Relaxed crystal structures

SrY2S4 (Fd-3m), relaxed in r2SCAN:
{"group": "Fd-3m", "origin": 2, "cell": {"a": 11.686}, "sites": [["Sr", "8a", 0.125, 0.125, 0.125], ["Y", "16d", 0.5, 0.5, 0.5], ["S", "32e", 0.2647, 0.2647, 0.2647]]}
